Relaxed point defects in BaScCuTe3 (Cmcm)

Each is one defect in a periodic cell, named by the atoms that it adds and removes. Nearby atoms may have rearranged, and its site needn't be the most stable one. Unless it was free, the lattice is the bulk crystal's, which may come from another functional.

Sc in place of one Te atom (Ba8Cu8Sc9Te23, charge +4, atomic moments summing to 0.6 μB), loosely relaxed in r2SCAN:
48
Lattice="-6.5104 -7.4021 0 4.3403 0 11.0497 -10.8506 7.4021 0" pbc="T T T"
Sc -13.156 -0.009 0.007
Sc -9.216 0.18 0.076
Sc -3.768 0.395 0.082
Te -10.932 -2.026 0.584
Te -2.224 -1.916 0.593
Te -8.724 5.411 0.567
Te -6.522 -6.424 2.725
Ba -10.85 3.633 2.744
Cu -10.863 -0.66 2.82
Cu -15.231 -0.55 2.76
Cu -2.152 -0.527 2.793
Te -8.692 0.803 2.758
Te -13.016 0.869 2.765
Te -4.33 0.951 2.791
Ba -6.57 3.693 2.782
Ba -4.231 -3.839 2.856
Ba -8.742 -3.687 2.881
Cu -6.503 0.209 3.902
Te -2.132 -1.997 4.932
Te -8.753 5.403 4.938
Te -10.922 -2.096 4.992
Te -6.425 -2.101 4.978
Sc -0.031 -0.03 5.382
Sc -13.053 -0.127 5.489
Sc -8.742 -0.224 5.616
Sc -4.233 -0.087 5.571
Te -10.775 1.769 5.98
Te -4.423 -5.589 6.092
Te -6.494 1.773 6.116
Te -2.18 1.938 6.075
Ba -2.116 -3.944 7.799
Cu -2.179 0.479 8.111
Ba -8.722 3.68 8.124
Ba -6.524 -3.787 8.285
Cu -6.543 0.446 8.338
Cu -10.824 0.487 8.266
Ba -4.376 3.649 8.297
Te -6.519 6.421 8.291
Te -8.692 -1.066 8.352
Cu 2.254 0.609 8.417
Te -4.283 -1.091 8.478
Te 0.031 -0.924 8.467
Sc -2.096 -1.237 10.294
Te -10.88 2.024 10.41
Te -6.732 2.066 10.392
Te -4.017 -5.11 10.452
Te -2.177 1.59 10.571
Sc -12.922 -0.009 11.007

Sc in place of one Ba atom (Ba7Cu8Sc9Te24, charge +1), relaxed in r2SCAN:
48
Lattice="-6.5104 -7.4021 0 4.3403 0 11.0497 -10.8506 7.4021 0" pbc="T T T"
Sc -8.604 -0.016 0.003
Sc -4.344 -0.072 0.063
Sc -0.047 -0.008 0.064
Te -6.547 -2.037 0.577
Te -2.131 -2.014 0.609
Te -8.547 5.425 0.65
Te -10.967 -1.961 0.654
Ba -8.822 -3.755 2.749
Te -8.489 1.059 2.728
Te -6.613 -6.426 2.789
Ba -4.349 -3.707 2.757
Sc -12.988 -1.928 2.76
Cu -6.51 -0.647 2.779
Cu -2.305 -0.558 2.786
Cu -15.375 -0.448 2.766
Cu -10.541 -0.428 2.778
Te -12.999 0.922 2.754
Te -4.436 0.939 2.77
Ba -10.737 3.675 2.765
Te -10.961 -1.97 4.865
Te -2.137 -2.031 4.942
Te -8.54 5.429 4.882
Te -6.557 -2.052 4.951
Sc -8.601 0.016 5.423
Sc -4.354 -0.086 5.496
Sc -0.041 -0.05 5.561
Sc -13.002 0.074 5.727
Te -4.35 -5.482 6.096
Te -10.815 1.948 6.086
Te -6.483 1.9 6.088
Te -2.18 1.875 6.086
Te -8.716 -1.045 8.201
Ba -6.528 -3.792 8.296
Ba -2.179 -3.71 8.28
Te -4.381 -1.035 8.302
Te 0.044 -1.039 8.284
Cu -2.169 0.431 8.261
Cu -10.853 0.507 8.254
Cu -6.574 0.484 8.251
Cu 2.221 0.471 8.253
Ba -4.324 3.547 8.27
Ba -8.653 3.636 8.28
Te -6.47 6.363 8.351
Te -2.135 1.867 10.432
Te -4.345 -5.514 10.463
Te -10.863 1.917 10.456
Te -6.485 1.911 10.461
Sc -8.682 0.057 10.822

Sc in place of one Cu atom (Ba8Cu7Sc9Te24, charge +2), loosely relaxed in r2SCAN:
48
Lattice="-6.5104 -7.4021 0 4.3403 0 11.0497 -10.8506 7.4021 0" pbc="T T T"
Sc -13.054 0.004 0.026
Te -10.859 -1.963 0.566
Te -6.5 -1.932 0.575
Te -2.184 -1.944 0.555
Te -8.685 5.45 0.576
Ba -4.273 -3.775 2.748
Te -4.166 1.025 2.747
Ba -10.896 3.811 2.741
Te -6.492 -6.431 2.75
Ba -8.665 -3.666 2.767
Cu -10.94 -0.616 2.786
Cu -2.058 -0.594 2.784
Cu -15.172 -0.511 2.778
Sc -6.531 -0.298 2.793
Te -13.006 0.961 2.767
Te -8.878 1.041 2.759
Ba -6.52 3.799 2.755
Te -10.857 -1.986 4.977
Te -6.482 -1.963 4.989
Te -2.174 -1.967 4.973
Te -8.689 5.446 4.953
Sc -13.044 -0.006 5.536
Sc 0.022 -0.002 5.49
Sc -4.192 0.043 5.63
Sc -8.817 0.015 5.664
Te -6.506 1.881 6.022
Te -4.351 -5.452 6.107
Te -10.875 1.967 6.089
Te -2.134 1.98 6.101
Cu -10.839 0.519 8.248
Cu -6.499 0.513 8.238
Ba -8.683 3.691 8.242
Ba -6.524 -3.763 8.337
Ba -2.158 -3.752 8.269
Te -8.676 -0.995 8.313
Te -4.336 -1.007 8.285
Te -0.003 -0.981 8.259
Cu -2.19 0.516 8.26
Cu 2.153 0.516 8.293
Ba -4.352 3.688 8.282
Te -6.508 6.431 8.283
Te -6.541 1.953 10.428
Te -4.298 -5.438 10.475
Te -10.842 1.947 10.453
Te -2.184 1.895 10.489
Sc 0.122 0.03 10.912
Sc -12.988 -0.011 11.037
Sc -4.468 0.04 10.954

One Cu vacancy (Ba16Cu15Sc16Te48, charge -1), relaxed in r2SCAN:
95
Lattice="8.6805 0 -11.0497 -8.6805 0 -11.0497 0 14.8041 0" pbc="T T T"
Sc 0.003 14.796 -22.089
Te 0.002 5.438 -21.576
Te 0.023 1.008 -19.339
Ba -2.135 3.804 -19.342
Ba 2.148 3.811 -19.341
Te -2.143 8.336 -19.341
Te 2.165 8.325 -19.341
Ba 0.01 11.054 -19.34
Cu -2.126 14.311 -19.33
Te 2.17 12.848 -17.163
Te -2.166 12.851 -17.168
Te 0.001 5.439 -17.106
Sc -2.143 7.383 -16.604
Sc 2.147 7.383 -16.602
Sc 0.003 14.796 -16.586
Te -2.175 1.936 -16.004
Te 2.178 1.938 -16.004
Te -4.333 9.35 -16.005
Te 0.001 9.355 -15.996
Te 4.338 9.351 -16.006
Ba -0.006 3.717 -13.876
Cu -2.196 0.494 -13.835
Cu 2.141 0.494 -13.836
Cu 6.482 0.494 -13.829
Ba -4.344 3.69 -13.814
Ba 4.337 3.69 -13.812
Te -2.19 6.426 -13.81
Te 2.163 6.428 -13.808
Te 6.491 6.425 -13.821
Cu -4.364 7.905 -13.835
Cu -0.024 7.9 -13.832
Cu 4.318 7.904 -13.836
Ba -6.506 11.068 -13.813
Ba -2.182 11.066 -13.817
Ba 2.174 11.067 -13.818
Ba 6.497 11.067 -13.814
Te -4.357 13.811 -13.812
Te -0.016 13.806 -13.816
Te 4.323 13.81 -13.813
Te -6.501 1.93 -11.635
Te -2.162 1.943 -11.648
Te 2.165 1.941 -11.648
Te 6.506 1.93 -11.635
Te -4.344 9.345 -11.639
Te 0.002 9.349 -11.639
Te 4.348 9.345 -11.64
Sc 0.001 0 -11.057
Sc -2.175 7.407 -11.056
Sc 2.181 7.409 -11.054
Sc -6.535 7.384 -11.029
Sc 6.54 7.383 -11.029
Sc -4.335 14.802 -11.043
Sc 4.34 14.8 -11.046
Te -4.327 5.456 -10.472
Te 0.002 5.465 -10.471
Te 4.329 5.458 -10.467
Te -6.51 12.856 -10.454
Te -2.174 12.863 -10.455
Te 2.175 12.859 -10.462
Te 6.516 12.853 -10.457
Te -4.34 1.011 -8.288
Te 0.013 0.983 -8.288
Te 4.374 1.004 -8.289
Ba -2.167 3.73 -8.293
Ba 2.183 3.726 -8.294
Cu -4.308 6.917 -8.278
Cu 0.031 6.901 -8.275
Cu 4.36 6.918 -8.272
Te -2.138 8.383 -8.29
Te 2.174 8.388 -8.29
Ba -4.355 11.054 -8.291
Ba 0.01 11.128 -8.291
Ba 4.365 11.059 -8.293
Cu -6.485 14.309 -8.27
Cu -2.173 14.314 -8.265
Cu 2.215 14.313 -8.278
Te -4.325 5.45 -6.106
Te 4.328 5.449 -6.104
Te 0.003 5.454 -6.104
Te -2.174 12.852 -6.108
Te 2.175 12.856 -6.113
Sc 0.001 -0.001 -5.519
Sc -2.173 7.404 -5.527
Sc 2.179 7.405 -5.528
Sc -4.335 14.801 -5.531
Sc 4.34 14.8 -5.531
Te 0.002 9.355 -4.953
Te -2.162 1.95 -4.939
Te 2.166 1.949 -4.94
Cu 2.14 0.494 -2.779
Te 2.163 6.427 -2.772
Cu -0.024 7.899 -2.787
Te -0.018 13.807 -2.76
Ba -0.005 3.716 -2.705
Te 0.001 9.349 -0.597
